Relaxed structures from a DFT study of interstitial O in amorphous In-Ga oxide (In:Ga = 3:1)

They can include metastable forms and reference structures, such as a clean host or a free molecule. Learned potentials proposed many of the starting structures, and made any amorphous part.

A periodic cell (Ga18In54O109), relaxed in r2SCAN:
181
Lattice="13.2629 0 0 0 13.2629 0 0 0 13.2629" pbc="T T T"
Ga 2.028 3.264 0.05
O 1.474 1.25 0.136
O 8.979 1.048 0.499
Ga 7.207 1.464 0.534
O 10.56 8.787 0.49
O 5.122 7.481 0.556
O 3.94 12.644 0.698
O 12.225 11.731 0.817
O 0.634 4.222 0.902
O 7.619 9.12 0.932
O 0.935 9.28 1.032
O 9.387 11.385 1.031
In 7.354 4.779 1.096
In 2.562 10.752 1.066
In 12.053 5.202 1.391
In 10.258 2.316 1.463
In 9.016 7.608 1.459
In 4.001 6.039 1.579
O 6.353 11.434 1.559
O 2.024 6.765 1.651
In 5.484 9.254 1.718
O 2.784 2.769 1.798
O 5.466 4.603 1.756
In 11.168 10.24 1.889
O 6.17 1.376 2.045
O 10.416 6.19 2.081
In 1.753 0.965 2.24
O 11.646 3.431 2.337
O 8.556 3.528 2.345
O 1.353 11.999 2.357
In 5.097 12.823 2.538
In 8.091 10.716 2.571
In 4.659 2.951 2.684
O 7.791 6.356 2.743
In 1.439 4.594 2.782
In 0.625 7.989 2.808
O 3.888 10.519 2.78
O 9.573 9.243 3.023
O 13.175 0.841 3.241
O 13.136 6.029 3.249
O 4.598 7.616 3.157
O 11.214 11.83 3.344
Ga 12.975 12.276 3.269
O 3.37 0.343 3.422
O 10.091 1.464 3.423
O 12.392 9.316 3.436
O 3.401 4.781 3.456
In 9.486 5.22 3.625
O 6.663 9.318 3.577
In 7.832 2.431 4.052
In 6.497 7.18 4.093
O 1.859 9.209 4.055
In 2.616 11.658 4.081
O 8.421 12.086 4.103
Ga 9.987 13.01 4.096
In 12.066 2.396 4.199
O 0.732 3.36 4.248
O 5.713 2.474 4.387
Ga 3.463 8.366 4.418
O 5.649 12.094 4.443
In 10.691 8.951 4.741
O 10.995 4.203 4.836
O 5.709 5.407 4.934
Ga 5.843 10.36 4.861
O 0.468 11.627 4.919
O 10.26 6.865 4.963
O 8.281 4.251 5.134
Ga 3.896 5.306 5.172
In 12.287 5.823 5.335
Ga 0.363 9.681 5.288
O 2.989 6.883 5.429
O 13.085 7.76 5.51
O 8.339 1.174 5.592
O 4.588 9.23 5.639
O 10.936 0.079 5.66
In 7.101 12.755 5.848
O 2.673 1.485 6.029
O 3.034 11.791 6.041
In 4.717 2.045 6.137
O 7.242 7.252 6.098
O 11.945 10.135 6.118
In 1.357 3.149 6.197
Ga 6.864 4.981 6.35
O 12.467 2.501 6.371
O 3.491 3.977 6.402
O 6.974 10.437 6.378
O 9.525 9.163 6.516
In 9.954 3.921 6.637
O 0.75 5.225 6.699
In 12.351 12.185 6.696
In 9.237 6.984 6.821
In 1.425 7.3 6.785
O 1.541 9.395 6.786
O 5.518 0.334 6.931
Ga 9.698 0.624 7.009
Ga 2.398 13.254 6.963
O 6.219 3.357 7.191
In 6.062 8.638 7.233
O 11.086 5.617 7.272
O 8.631 12.375 7.261
O 5.291 5.813 7.548
Ga 8.611 10.523 7.481
O 8.308 5.091 7.601
In 3.147 10.398 7.594
O 0.639 0.069 7.654
O 9.469 2.325 7.833
In 11.459 9.363 8.045
O 11.149 0.158 8.233
In 12.548 1.819 8.298
O 1.166 3.021 8.372
In 4.492 4.03 8.382
O 5.352 7.001 8.396
O 4.912 9.904 8.438
O 3.058 12.451 8.536
Ga 1.195 4.976 8.614
O 10.114 7.647 8.619
O 12.574 11.101 8.631
O 4.016 1.994 8.741
O 2.016 6.726 8.664
O 12.746 7.85 8.714
In 7.692 3.148 8.804
O 7.527 9.221 8.847
In 5.005 0.102 8.944
Ga 11.613 6.339 8.943
O 9.876 10.499 8.901
O 6.58 12.005 9.252
O 12.85 5.015 9.476
O 1.984 10.129 9.537
In 1.005 12.115 9.482
O 2.898 4.508 9.748
O 6.706 1.473 9.811
Ga 8.788 8.189 9.768
Ga 6.24 10.295 9.822
In 10.94 12.045 9.893
In 2.4 2.429 10.045
O 5.976 4.142 9.985
In 1.189 8.132 10.003
In 6.123 6.208 10.194
O 8.069 6.53 10.229
O 12.113 2.108 10.279
O 8.904 3.523 10.5
O 1.677 0.57 10.605
In 7.654 13.04 10.717
O 11.055 6.27 10.776
O 5.258 9.223 10.941
O 9.637 0.242 10.973
O 12.778 12.479 11.025
In 3.339 10.404 11.107
O 4.395 12.233 11.083
In 10.327 2.262 11.32
O 4.491 6.5 11.307
In 5.756 2.531 11.419
Ga 2.975 5.454 11.368
O 1.3 6.271 11.369
O 9.434 8.587 11.373
In 9.323 5.296 11.521
O 1.034 3.252 11.64
In 12.805 4.854 11.585
O 13.121 8.929 11.562
O 7.303 11.063 11.611
O 3.764 2.133 11.762
O 2.672 8.473 11.775
O 10.669 11.072 11.815
In 13.255 1.224 11.851
In 11.328 7.955 12.026
Ga 4.5 8.15 12.248
In 3.011 0.184 12.277
O 6.469 0.466 12.406
In 13.048 10.863 12.413
O 1.876 11.417 12.38
O 10.94 4.068 12.475
In 8.869 10.076 12.671
In 5.651 11.745 12.845
O 11.462 1.327 12.989
O 7.002 3.135 12.981
O 3.207 4.732 13.036
O 12.552 6.539 13.112
In 1.193 7.572 13.082
In 10.474 12.746 13.132
O 8.406 6.077 13.189
O 4.337 9.991 13.259

A periodic cell (Ga18In54O109), relaxed in HSE06:
181
Lattice="13.2629 0 0 0 13.2629 0 0 0 13.2629" pbc="T T T"
O 4.314 9.989 0.012
O 1.466 1.241 0.125
Ga 2 3.267 0.068
Ga 7.204 1.443 0.549
O 5.105 7.495 0.534
O 10.561 8.784 0.485
O 8.971 1.017 0.578
O 3.911 12.639 0.703
O 12.201 11.7 0.773
O 0.629 4.211 0.946
O 7.631 9.105 0.923
O 9.392 11.367 1.02
In 7.385 4.752 1.118
O 0.966 9.239 1.065
In 2.546 10.738 1.075
In 12.077 5.245 1.426
In 10.268 2.28 1.5
In 9.026 7.606 1.46
O 6.34 11.416 1.546
In 4.015 6.045 1.557
O 2.036 6.742 1.647
O 5.481 4.614 1.729
In 5.487 9.251 1.704
O 2.785 2.728 1.788
In 11.187 10.233 1.89
O 6.1 1.364 2.013
O 10.426 6.208 2.098
In 1.791 0.906 2.212
O 11.587 3.493 2.336
O 8.541 3.494 2.406
O 1.339 11.96 2.381
In 8.097 10.707 2.545
In 5.083 12.797 2.526
In 4.658 2.954 2.613
In 1.453 4.623 2.792
O 7.817 6.346 2.752
In 0.646 7.996 2.823
O 3.88 10.49 2.779
O 9.586 9.252 3.016
O 4.624 7.603 3.14
O 13.15 6.054 3.249
O 0.008 0.849 3.289
O 11.256 11.819 3.337
Ga 13.001 12.295 3.338
O 3.364 0.276 3.425
O 10.309 1.409 3.409
O 3.418 4.773 3.422
O 12.39 9.287 3.446
In 9.527 5.224 3.635
O 6.677 9.307 3.555
In 7.732 2.545 4.121
In 6.514 7.176 4.08
O 1.877 9.189 4.082
In 2.619 11.613 4.086
O 8.451 12.067 4.069
Ga 10.012 12.999 4.086
In 12.111 2.422 4.176
O 0.719 3.453 4.278
O 5.649 2.517 4.362
Ga 3.496 8.356 4.403
O 5.679 12.073 4.418
In 10.692 8.965 4.733
O 11.011 4.215 4.875
O 5.725 5.425 4.942
Ga 5.877 10.344 4.851
O 10.287 6.882 4.981
O 0.476 11.596 4.962
Ga 3.919 5.282 5.135
O 8.289 4.318 5.156
Ga 0.383 9.645 5.33
In 12.305 5.828 5.359
O 3.027 6.863 5.405
O 8.372 1.17 5.464
O 13.153 7.726 5.53
O 4.634 9.202 5.611
O 10.908 13.245 5.692
In 7.115 12.784 5.778
O 2.67 1.492 6.039
O 3.035 11.778 6.042
In 4.696 2.072 6.126
O 7.244 7.254 6.096
O 11.963 10.089 6.143
In 1.357 3.148 6.206
O 12.527 2.435 6.348
O 3.505 3.982 6.392
Ga 6.855 5.047 6.391
O 6.98 10.431 6.378
O 9.52 9.186 6.495
In 9.93 3.971 6.651
O 0.765 5.218 6.723
In 12.349 12.153 6.712
In 9.24 7.017 6.808
In 1.501 7.27 6.771
O 1.583 9.362 6.809
O 5.555 0.384 6.884
Ga 2.393 13.246 6.945
Ga 9.701 0.62 7.001
O 6.226 3.381 7.188
In 6.071 8.64 7.231
O 8.577 12.418 7.239
O 11.089 5.633 7.29
Ga 8.608 10.557 7.444
O 8.308 5.129 7.622
O 5.297 5.821 7.57
In 3.138 10.418 7.622
O 0.643 0.043 7.652
O 9.418 2.335 7.763
In 11.428 9.381 8.071
O 11.138 0.184 8.238
In 12.573 1.797 8.281
O 1.161 3.024 8.387
In 4.491 4.03 8.379
O 5.42 6.977 8.4
O 4.902 9.884 8.413
O 3.078 12.472 8.522
Ga 1.173 4.979 8.63
O 10.07 7.664 8.613
O 12.557 11.117 8.635
O 4.009 2.006 8.719
O 1.971 6.742 8.684
In 7.677 3.135 8.798
O 12.688 7.893 8.794
O 9.865 10.564 8.849
In 5.022 0.137 8.883
O 7.506 9.221 8.869
Ga 11.592 6.363 8.961
O 6.529 12.017 9.278
O 12.835 5.041 9.493
In 0.996 12.132 9.479
O 1.964 10.162 9.556
O 2.895 4.51 9.742
O 6.693 1.472 9.811
Ga 8.753 8.172 9.785
Ga 6.204 10.294 9.807
In 10.92 12.081 9.886
In 2.406 2.43 10.047
O 5.96 4.127 9.99
In 1.163 8.151 10.014
In 6.109 6.175 10.218
O 12.123 2.08 10.253
O 8.035 6.541 10.311
O 8.897 3.515 10.473
O 1.671 0.577 10.604
In 7.629 13.031 10.727
O 11.016 6.292 10.778
O 5.205 9.272 10.947
O 9.598 0.272 10.951
O 12.773 12.489 11.007
In 3.298 10.42 11.141
O 4.362 12.221 11.121
In 10.339 2.261 11.275
O 4.471 6.51 11.296
O 9.458 8.635 11.345
In 5.769 2.514 11.43
Ga 2.962 5.449 11.369
O 1.296 6.273 11.384
In 9.325 5.27 11.518
In 12.798 4.858 11.584
O 13.107 8.934 11.592
O 7.29 11.069 11.625
O 3.783 2.11 11.726
O 1.023 3.253 11.653
In 13.247 1.228 11.846
O 2.644 8.479 11.774
O 10.631 11.119 11.786
In 11.318 7.952 12.028
Ga 4.473 8.163 12.233
In 3.006 0.187 12.274
O 6.471 0.457 12.413
O 10.949 4.047 12.388
In 13.025 10.88 12.374
O 1.844 11.413 12.406
In 8.864 10.082 12.662
In 5.627 11.736 12.839
O 11.439 1.319 12.97
O 7.007 3.113 12.996
O 3.197 4.713 13.029
O 12.547 6.522 13.104
In 1.185 7.563 13.091
In 10.463 12.743 13.137
O 8.452 6.023 13.217

A periodic cell (Ga18In54O108), relaxed in r2SCAN:
180
Lattice="13.2629 0 0 0 13.2629 0 0 0 13.2629" pbc="T T T"
O 4.313 10 0.04
O 1.487 1.267 0.091
O 8.995 1.083 0.442
O 5.137 7.482 0.489
O 10.582 8.792 0.48
Ga 7.213 1.466 0.564
O 3.951 12.682 0.7
O 0.666 4.237 0.837
O 12.24 11.746 0.794
O 7.634 9.107 0.951
O 0.948 9.276 1.018
In 7.351 4.784 1.098
In 2.555 10.756 1.059
O 9.424 11.387 1.053
In 12.057 5.213 1.341
In 10.298 2.322 1.427
In 4.019 6.038 1.518
In 9.042 7.603 1.463
O 2.046 6.758 1.615
O 6.364 11.421 1.567
O 2.805 2.773 1.74
In 5.485 9.25 1.716
O 5.48 4.615 1.836
In 11.198 10.256 1.882
O 10.446 6.204 2.089
In 1.814 0.936 2.169
O 6.269 1.379 2.161
O 8.574 3.519 2.34
O 11.671 3.461 2.309
O 1.368 12.009 2.341
In 8.104 10.684 2.569
In 5.118 12.778 2.558
In 4.622 2.946 2.721
In 1.424 4.593 2.736
O 7.8 6.339 2.737
In 0.65 7.989 2.775
O 3.893 10.536 2.774
O 9.611 9.23 3.016
O 4.593 7.609 3.104
O 0.011 0.874 3.246
O 13.147 6.047 3.206
O 10.245 1.412 3.335
O 11.257 11.829 3.346
Ga 13 12.321 3.262
O 3.408 0.35 3.412
O 3.374 4.751 3.448
O 12.436 9.332 3.419
In 9.502 5.198 3.604
O 6.682 9.288 3.599
In 7.698 2.483 3.995
O 1.866 9.226 4.028
In 6.488 7.162 4.059
In 2.626 11.655 4.069
O 8.445 12.06 4.094
Ga 10.001 13.01 4.06
In 12.076 2.386 4.165
O 0.677 3.474 4.279
Ga 3.46 8.359 4.377
O 5.621 2.554 4.467
O 5.671 11.994 4.479
In 10.758 8.889 4.708
O 10.98 4.169 4.825
O 10.291 6.821 4.937
O 0.494 11.652 4.905
Ga 5.919 10.273 4.972
O 8.239 4.276 5.101
Ga 3.801 5.322 5.143
O 5.606 5.546 5.095
Ga 0.354 9.704 5.239
In 12.313 5.78 5.289
O 2.886 6.895 5.366
O 8.37 1.211 5.452
O 13.022 7.77 5.487
O 10.934 0.081 5.638
O 4.624 9.105 5.627
In 7.091 12.848 5.75
O 2.667 1.522 6.032
O 3.075 11.796 6.025
O 7.331 7.134 6.062
O 11.951 10.157 6.095
In 1.328 3.164 6.205
In 4.689 2.14 6.283
Ga 6.937 5.054 6.332
O 12.456 2.489 6.368
O 3.458 4.088 6.478
O 9.577 9.133 6.47
O 6.936 10.227 6.528
In 9.964 3.898 6.627
O 0.739 5.244 6.7
In 12.345 12.184 6.674
In 9.312 6.96 6.813
In 1.358 7.335 6.773
O 1.512 9.424 6.752
O 5.572 0.395 6.924
Ga 2.416 13.26 6.934
Ga 9.699 0.62 6.973
O 8.595 12.381 7.141
O 6.206 3.514 7.217
O 11.113 5.604 7.263
In 5.94 8.244 7.258
Ga 8.614 10.525 7.329
O 0.65 0.045 7.631
O 8.374 5.067 7.612
In 3.132 10.394 7.568
O 9.41 2.299 7.793
In 11.414 9.367 8.015
O 5.493 6.269 8.054
O 11.132 0.154 8.212
In 12.552 1.81 8.294
O 1.161 3.032 8.365
In 4.542 4.297 8.353
O 4.774 9.555 8.406
O 3.107 12.462 8.502
O 4.096 2.101 8.642
Ga 1.219 5.001 8.6
O 2.035 6.769 8.629
O 10.123 7.646 8.626
O 12.512 11.095 8.634
O 12.749 7.869 8.678
In 7.682 3.158 8.819
O 9.747 10.489 8.838
In 5.032 0.137 8.932
Ga 11.63 6.343 8.936
O 7.329 8.857 8.93
O 6.521 11.892 9.251
O 12.884 5.045 9.47
O 1.973 10.179 9.515
In 0.987 12.133 9.459
Ga 6.128 10.152 9.602
O 2.915 4.555 9.709
O 6.707 1.417 9.798
Ga 8.778 8.107 9.796
In 10.899 12.023 9.865
In 2.472 2.451 9.969
O 5.992 4.118 10.004
In 6.176 6.217 10.024
In 1.193 8.161 9.977
O 12.103 2.138 10.257
O 8.12 6.441 10.291
O 1.701 0.6 10.546
O 8.893 3.474 10.53
In 7.624 12.988 10.729
O 11.068 6.26 10.771
O 9.624 0.21 10.946
O 5.257 9.454 11.038
O 12.774 12.514 10.979
O 4.534 6.61 11.138
In 3.308 10.474 11.113
O 4.385 12.3 11.079
In 10.322 2.219 11.32
Ga 3.037 5.529 11.311
O 1.34 6.3 11.342
In 5.779 2.521 11.424
O 9.454 8.608 11.356
O 13.132 8.943 11.54
O 1.071 3.268 11.587
In 12.841 4.859 11.57
In 9.357 5.247 11.553
O 3.764 2.175 11.728
O 2.688 8.512 11.737
In 0.017 1.252 11.8
O 10.711 11.062 11.795
O 7.398 11.175 11.767
In 11.339 7.958 12.007
Ga 4.523 8.193 12.192
In 3.028 0.222 12.257
O 6.433 0.512 12.429
In 13.027 10.891 12.367
O 1.86 11.454 12.38
O 10.976 4.053 12.483
In 8.899 10.071 12.691
In 5.649 11.734 12.834
O 11.486 1.313 12.958
O 6.967 3.14 13.026
O 3.27 4.777 12.972
O 12.578 6.551 13.082
In 1.217 7.591 13.051
In 10.474 12.743 13.117
Ga 2.075 3.295 13.244
O 8.46 6.055 13.222

A periodic cell (Ga18In54O109, charge -1, net moment 1 μB), relaxed in r2SCAN:
181
Lattice="13.2629 0 0 0 13.2629 0 0 0 13.2629" pbc="T T T"
O 8.642 5.995 0.105
O 4.383 10.132 0.099
O 1.427 1.35 0.227
O 8.846 1.111 0.436
O 5.169 7.452 0.395
O 10.636 8.748 0.443
Ga 7.126 1.656 0.602
O 3.994 12.676 0.85
O 7.711 9.046 0.928
O 0.612 4.157 0.955
In 11.915 5.003 1.094
O 9.486 11.323 1.071
In 7.351 4.82 1.17
O 1.156 9.187 1.209
In 2.597 10.847 1.17
O 12.583 11.494 1.178
In 10.301 2.145 1.447
In 3.996 6.061 1.478
In 9.19 7.547 1.527
In 5.609 9.219 1.554
O 6.39 11.448 1.579
O 2.909 2.93 1.698
O 1.973 6.608 1.657
O 5.469 4.69 1.919
In 11.172 10.19 1.949
O 10.676 6.212 2.227
O 6.438 1.473 2.311
O 8.621 3.5 2.284
In 1.689 1.322 2.404
O 11.53 3.428 2.378
O 1.609 12.34 2.376
In 8.124 10.684 2.583
In 5.253 12.956 2.552
In 1.391 4.671 2.812
O 7.891 6.322 2.788
In 0.606 7.859 2.8
In 4.616 3.03 2.873
O 12.969 0.85 3.002
O 4.588 7.644 3.04
Ga 13.021 12.262 2.952
O 9.625 9.166 3.061
O 3.556 10.349 3.058
O 3.579 0.748 3.433
O 9.97 1.355 3.413
O 11.265 11.763 3.415
O 6.628 9.359 3.505
O 3.348 4.809 3.586
In 9.596 5.07 3.591
O 12.455 9.208 3.575
O 0.034 6.036 3.698
In 7.887 2.195 3.923
O 0.969 3.007 4.013
In 6.478 7.176 3.993
Ga 3.519 8.756 4.121
In 2.772 12.08 4.14
O 8.371 12.077 4.106
Ga 10.004 12.886 4.106
In 12.093 2.37 4.177
O 1.698 8.598 4.427
O 5.775 2.651 4.538
O 5.53 12.052 4.456
O 0.567 11.699 4.708
In 10.749 8.783 4.804
O 11.02 4.109 4.936
O 8.31 3.996 5.041
Ga 5.967 10.3 4.975
O 5.741 5.466 5.066
O 10.049 6.746 5.083
Ga 3.908 5.303 5.25
Ga 0.333 9.891 5.192
In 12.171 5.805 5.562
O 4.503 9.36 5.569
O 10.775 0.001 5.745
O 8.226 1.107 5.701
O 3.441 6.982 5.808
O 6.944 7.755 5.924
O 2.669 1.414 6.03
O 11.932 10.321 6.045
In 6.971 12.766 5.962
In 4.698 1.956 6.137
In 1.416 3.123 6.097
O 12.558 7.793 6.148
O 2.962 11.825 6.115
O 12.676 2.307 6.24
Ga 6.87 4.53 6.153
O 3.535 3.901 6.413
O 9.498 9.249 6.45
O 7.023 10.71 6.429
O 0.879 5.239 6.535
In 1.453 7.412 6.469
In 9.792 4.013 6.685
In 12.347 12.275 6.735
In 8.786 7.212 6.765
O 1.316 9.508 6.831
In 5.15 7.718 7.011
Ga 2.398 0.01 7.09
O 5.385 0.28 7.066
Ga 9.625 0.642 7.096
O 6.23 3.182 7.27
O 8.129 5.249 7.36
O 11.157 5.366 7.426
Ga 8.628 10.589 7.443
In 3.042 10.367 7.596
O 0.651 0.098 7.742
In 11.656 9.23 7.85
O 8.485 12.541 7.77
O 9.395 2.361 7.871
O 5.258 5.858 7.939
O 11.201 0.251 8.242
In 12.615 1.885 8.271
O 1.168 3.083 8.305
O 4.553 9.224 8.32
In 4.487 3.984 8.39
Ga 1.213 5.094 8.483
O 1.849 6.909 8.468
O 9.955 7.58 8.497
O 12.669 11.105 8.628
O 3.024 12.379 8.611
O 10.222 10.638 8.654
O 3.958 1.973 8.87
In 7.597 2.811 8.946
O 6.86 8.024 8.876
Ga 11.474 6.334 8.979
In 4.886 0.049 9.137
O 8.161 10.046 9.219
O 6.073 11.588 9.238
O 12.457 7.956 9.26
Ga 6.075 9.729 9.323
O 12.91 5.113 9.41
In 1.069 12.138 9.587
O 2.843 4.593 9.657
In 6.283 6.09 9.725
Ga 8.633 8.093 9.728
O 2.031 10.161 9.658
O 6.693 1.119 9.896
In 11.125 12.074 9.906
O 6.015 3.93 9.987
In 1.18 8.204 9.992
In 7.819 12.459 9.97
In 2.315 2.518 10.082
O 12.173 2.123 10.282
O 8.127 6.377 10.439
O 8.885 3.393 10.554
O 9.596 0.154 10.73
O 1.699 0.632 10.697
O 11.014 6.146 10.809
O 4.649 6.518 10.954
O 5.389 9.467 11.049
O 12.85 12.513 11.084
In 10.35 2.167 11.239
Ga 3.064 5.606 11.222
O 9.506 8.602 11.246
O 4.324 12.387 11.219
O 1.365 6.385 11.284
In 3.389 10.469 11.287
In 5.679 2.447 11.491
In 12.863 4.93 11.471
In 9.315 5.168 11.613
O 1.001 3.326 11.657
O 2.829 8.456 11.798
O 13.24 8.991 11.754
In 13.245 1.259 11.942
O 3.62 2.316 11.89
In 11.403 7.965 11.873
O 10.802 11.087 11.88
Ga 4.669 8.049 12.007
O 7.749 11.605 11.967
In 3.01 0.297 12.471
O 11.026 3.999 12.534
In 13.019 10.95 12.521
O 1.877 11.468 12.496
O 6.075 0.733 12.706
In 8.944 9.953 12.672
In 5.766 11.896 12.82
In 9.829 12.744 12.823
O 11.31 1.137 12.918
O 3.21 4.936 12.933
O 6.922 3.289 13.011
O 12.605 6.519 13.04
In 1.263 7.611 13.073
Ga 2.118 3.372 13.253

A periodic cell (Ga18In54O109, charge -1, net moment 1 μB), relaxed in HSE06:
181
Lattice="13.2629 0 0 0 13.2629 0 0 0 13.2629" pbc="T T T"
Ga 2.104 3.37 0.015
O 8.617 5.976 0.081
O 4.378 10.132 0.105
O 1.432 1.357 0.209
O 5.144 7.479 0.394
O 8.842 1.064 0.491
O 10.621 8.737 0.457
Ga 7.121 1.621 0.612
O 4.005 12.688 0.827
O 7.714 9.036 0.917
O 0.632 4.16 0.994
O 9.478 11.313 1.049
In 11.92 4.966 1.085
In 2.595 10.829 1.15
In 7.364 4.794 1.165
O 1.156 9.168 1.208
O 12.559 11.47 1.156
In 10.269 2.113 1.494
In 4.001 6.08 1.469
In 9.178 7.53 1.515
In 5.626 9.225 1.541
O 6.378 11.439 1.576
O 2.93 2.878 1.713
O 1.987 6.611 1.658
O 5.473 4.71 1.894
In 11.157 10.189 1.947
O 10.636 6.15 2.183
O 6.42 1.453 2.316
O 11.553 3.374 2.344
O 8.613 3.484 2.301
O 1.6 12.315 2.306
In 1.728 1.264 2.378
In 8.125 10.687 2.568
In 5.23 12.938 2.561
In 1.399 4.686 2.839
O 7.887 6.319 2.79
In 0.617 7.862 2.804
In 4.63 3.074 2.863
Ga 13.032 12.244 2.929
O 4.606 7.632 3.042
O 9.625 9.165 3.048
O 3.549 10.34 3.039
O 13.043 0.837 3.064
O 9.979 1.35 3.45
O 11.273 11.779 3.39
O 3.535 0.643 3.451
O 6.641 9.348 3.488
O 3.358 4.806 3.594
In 9.582 5.076 3.599
O 12.444 9.19 3.57
O 0.026 6.046 3.676
In 7.871 2.187 3.934
In 6.485 7.183 4
O 0.963 3.064 4.062
Ga 3.529 8.754 4.096
In 2.716 12.017 4.117
O 8.395 12.05 4.088
Ga 10.011 12.875 4.119
In 12.139 2.397 4.171
O 1.719 8.569 4.421
O 5.573 12.038 4.446
O 5.741 2.636 4.527
O 0.605 11.609 4.618
In 10.747 8.795 4.788
O 11.031 4.135 4.919
O 8.316 3.981 5.036
Ga 5.988 10.292 4.958
O 5.753 5.472 5.08
O 10.062 6.765 5.065
Ga 0.328 9.849 5.196
Ga 3.922 5.296 5.258
In 12.184 5.828 5.548
O 4.535 9.33 5.529
O 8.201 1.083 5.681
O 3.445 6.958 5.844
O 10.745 13.218 5.781
O 6.953 7.746 5.938
In 6.945 12.764 5.967
O 2.677 1.451 6.074
In 1.411 3.138 6.126
O 12.593 7.812 6.106
O 11.955 10.336 6.066
O 2.955 11.82 6.1
In 4.698 1.988 6.164
Ga 6.898 4.546 6.158
O 12.66 2.335 6.257
O 3.553 3.919 6.444
O 9.514 9.264 6.429
O 7.037 10.716 6.413
In 1.468 7.408 6.493
O 0.879 5.25 6.552
In 9.819 4.03 6.674
In 8.817 7.228 6.745
O 1.339 9.494 6.819
In 12.288 12.264 6.815
In 5.144 7.712 6.994
Ga 2.385 0.004 7.059
O 5.378 0.302 7.066
Ga 9.597 0.65 7.098
O 6.245 3.214 7.282
O 8.174 5.278 7.316
O 11.165 5.401 7.408
Ga 8.632 10.61 7.419
In 3.018 10.384 7.601
O 0.636 0.089 7.711
O 9.364 2.383 7.835
O 8.464 12.559 7.775
In 11.642 9.257 7.856
O 5.283 5.891 7.989
O 11.182 0.275 8.267
In 12.628 1.877 8.271
O 1.166 3.088 8.326
O 4.541 9.234 8.268
In 4.512 4.011 8.413
Ga 1.211 5.101 8.497
O 1.843 6.913 8.49
O 9.955 7.61 8.488
O 10.215 10.676 8.621
O 3.012 12.396 8.595
O 12.671 11.125 8.666
O 3.989 1.999 8.899
In 7.6 2.814 8.961
Ga 11.483 6.359 8.969
O 6.857 8.09 8.976
In 4.885 0.052 9.127
O 12.481 7.968 9.202
O 8.249 10.086 9.211
O 6.079 11.582 9.231
Ga 6.004 9.738 9.333
O 12.904 5.126 9.415
In 1.063 12.154 9.582
O 2.852 4.596 9.666
Ga 8.644 8.104 9.736
O 2.022 10.171 9.658
In 6.273 6.127 9.779
O 6.698 1.116 9.885
In 11.119 12.074 9.92
O 6.035 3.94 10.008
In 1.17 8.211 10
In 7.816 12.454 9.975
In 2.334 2.525 10.091
O 12.181 2.112 10.277
O 8.153 6.353 10.392
O 8.907 3.385 10.559
O 9.589 0.148 10.748
O 1.692 0.644 10.687
O 11.018 6.185 10.8
O 4.631 6.528 10.988
O 5.303 9.483 11.038
O 12.851 12.519 11.093
In 10.369 2.165 11.23
Ga 3.055 5.593 11.239
O 4.31 12.387 11.211
O 1.365 6.389 11.295
O 9.495 8.596 11.268
In 3.355 10.486 11.289
In 5.691 2.436 11.492
In 12.867 4.94 11.463
In 9.334 5.176 11.593
O 1.008 3.337 11.667
O 2.786 8.476 11.811
O 13.207 8.984 11.752
In 13.248 1.264 11.934
O 3.642 2.299 11.878
In 11.386 7.956 11.914
O 10.794 11.094 11.873
O 7.712 11.572 11.948
Ga 4.615 8.074 12.02
In 3.014 0.304 12.459
O 11.06 4.027 12.491
In 13.013 10.948 12.507
O 1.865 11.465 12.494
O 6.104 0.717 12.682
In 8.931 9.961 12.669
In 5.75 11.9 12.82
In 9.851 12.747 12.827
O 11.3 1.152 12.912
O 3.207 4.919 12.945
O 6.918 3.256 13.032
O 12.607 6.502 13.049
In 1.244 7.604 13.079
